Relaxed point defects in Zn20Ge2Si18AsN39 (P1)

Each is one defect in a periodic cell, named by the atoms that it adds and removes. Nearby atoms may have rearranged, and its site needn't be the most stable one. Unless it was free, the lattice is the bulk crystal's, which may come from another functional.

One Zn vacancy (As2Ge4N78Si36Zn39), relaxed in r2SCAN:
159
Lattice="-0.0143 12.6298 -0.004 0.3888 -6.3118 -11.4391 -11.6893 -18.9315 -0.0111" pbc="T T T"
Si -5.774 -13.411 -11.291
Zn -5.809 -10.238 -11.277
Si -5.755 -7.117 -11.306
Zn -5.828 -3.919 -11.283
N -7.846 -16.321 -11.187
N -7.881 -10.092 -11.151
N -7.507 -13.542 -10.971
N -7.453 -7.308 -11.023
N -2.649 -8.838 -10.872
N -2.653 -2.521 -10.874
Si -1.702 -3.937 -10.563
Zn -1.628 -7.109 -10.491
N -2.743 -5.342 -10.502
Zn -1.603 -0.79 -10.509
N -2.728 0.966 -10.496
Si -1.698 2.4 -10.483
Si -8.162 -8.67 -10.154
Zn -7.845 -18.156 -10.145
Si -8.163 -14.956 -10.135
Zn -7.928 -11.78 -10.112
N -9.838 -21.111 -9.987
As -10.082 -17.964 -9.857
N -9.888 -14.656 -9.882
N -4.963 -13.257 -9.738
N -4.966 -6.942 -9.744
As -10.583 -10.904 -9.384
Zn -3.996 -2.383 -9.355
Si -4.015 -11.855 -9.321
N -5.098 -10.459 -9.331
Zn -3.994 -8.694 -9.339
Si -4.041 -5.529 -9.326
N -5.108 -4.128 -9.341
N -0.843 -3.91 -8.95
Ge -10.546 -19.892 -8.857
Ge -10.632 -13.268 -8.85
N -1.065 2.554 -8.837
Zn -10.704 -16.144 -8.728
N -0.705 -1.044 -8.672
N -7.343 -15.18 -8.588
N -7.344 -8.866 -8.599
N -0.775 5.333 -8.634
Zn -6.324 -13.445 -8.186
N -7.461 -11.69 -8.156
Si -6.4 -10.263 -8.157
Zn -6.34 -7.133 -8.189
Si -6.397 -3.951 -8.153
N -7.41 -5.374 -8.122
Zn -1.363 -5.565 -7.767
Si -1.215 -2.466 -7.845
Zn -1.292 0.765 -7.841
Si -1.351 3.918 -7.804
N -3.39 -5.713 -7.701
N -3.354 0.574 -7.716
N -2.95 -2.295 -7.568
N -3.046 -8.547 -7.504
N -9.668 -13.305 -7.251
N -9.65 -19.651 -7.244
Si -8.75 -18.17 -6.981
N -9.808 -16.738 -6.958
Zn -8.665 -15.017 -7.001
Zn -8.701 -8.768 -7.021
Si -8.75 -11.854 -6.931
N -9.759 -10.465 -6.878
Si -3.657 -7.119 -6.689
Zn -3.698 -3.981 -6.661
Si -3.596 -0.847 -6.73
Zn -3.715 2.315 -6.674
N -5.739 -10.102 -6.546
N -5.724 -3.776 -6.544
N -5.368 -7.284 -6.385
N -5.322 -0.994 -6.417
N -0.386 -2.598 -6.32
N -0.432 3.738 -6.306
Zn -11.105 -19.755 -5.855
Si -11.158 -16.588 -5.856
Zn -11.124 -13.444 -5.86
Si -11.128 -10.282 -5.87
N -0.527 0.936 -5.913
N -0.538 7.257 -5.902
Zn -6.013 -11.868 -5.527
Si -6.002 -8.693 -5.543
Zn -6.068 -5.53 -5.532
Si -5.982 -2.378 -5.546
N -8.025 -12.034 -5.351
N -8.095 -5.689 -5.369
N -7.68 -14.841 -5.218
N -7.706 -8.515 -5.217
N -2.792 -6.94 -5.172
N -2.771 -0.656 -5.193
Si -1.845 -5.535 -4.751
N -2.909 -4.134 -4.767
Zn -1.772 -2.394 -4.802
Si -1.846 0.762 -4.766
N -2.921 2.162 -4.776
Zn -1.821 3.93 -4.807
Si -8.337 -13.439 -4.383
Zn -8.441 -10.267 -4.391
Si -8.367 -7.11 -4.395
Zn -8.445 -3.948 -4.378
N -10.494 -16.414 -4.245
N -10.505 -10.076 -4.245
N -10.071 -13.614 -4.113
N -10.095 -7.278 -4.089
N -5.144 -8.866 -4.029
N -5.146 -2.543 -4.02
Zn -4.184 -7.107 -3.654
Zn -4.158 -0.8 -3.658
N -5.285 -5.357 -3.626
Si -4.224 -3.957 -3.607
N -5.275 0.941 -3.629
Si -4.234 2.353 -3.615
Zn -10.808 -18.166 -3.256
Si -10.748 -14.997 -3.271
Zn -10.8 -11.855 -3.344
Si -10.759 -8.675 -3.259
N -1.182 0.609 -3.148
N -1.189 6.93 -3.145
N -0.787 -2.179 -3.007
N -0.797 4.129 -3.045
N -7.506 -13.26 -2.851
N -7.527 -6.933 -2.858
Si -6.573 -11.841 -2.461
N -7.61 -10.42 -2.494
Zn -6.526 -8.679 -2.508
Si -6.588 -5.522 -2.457
N -7.64 -4.11 -2.478
Zn -6.529 -2.37 -2.502
Si -1.459 -0.796 -2.154
Zn -1.559 2.399 -2.235
Si -1.488 5.498 -2.196
Zn -1.561 8.725 -2.199
N -3.568 -3.785 -1.995
N -3.59 2.539 -1.999
N -3.178 -0.975 -1.859
N -3.203 5.338 -1.873
N -9.905 -15.164 -1.737
N -9.916 -8.835 -1.724
N -9.956 -11.649 -1.531
Si -8.931 -10.23 -1.355
N -9.989 -5.351 -1.391
Zn -8.901 -13.406 -1.341
Zn -8.917 -7.096 -1.349
Si -8.958 -3.933 -1.335
Zn -3.851 -5.534 -0.975
Si -3.811 -2.374 -1.001
Zn -3.869 0.78 -0.994
Si -3.838 3.95 -1.005
N -5.905 -5.687 -0.84
N -5.907 0.622 -0.847
N -5.538 -8.495 -0.7
N -5.523 -2.204 -0.711
N -0.703 5.635 -0.657
N -0.678 -0.651 -0.596
Ge -11.439 -11.754 -0.414
N -0.893 2.351 -0.371
N -0.871 8.66 -0.308
Ge -11.424 -18.031 -0.202
Zn -11.302 -14.948 -0.229
Zn -11.315 -8.631 -0.204
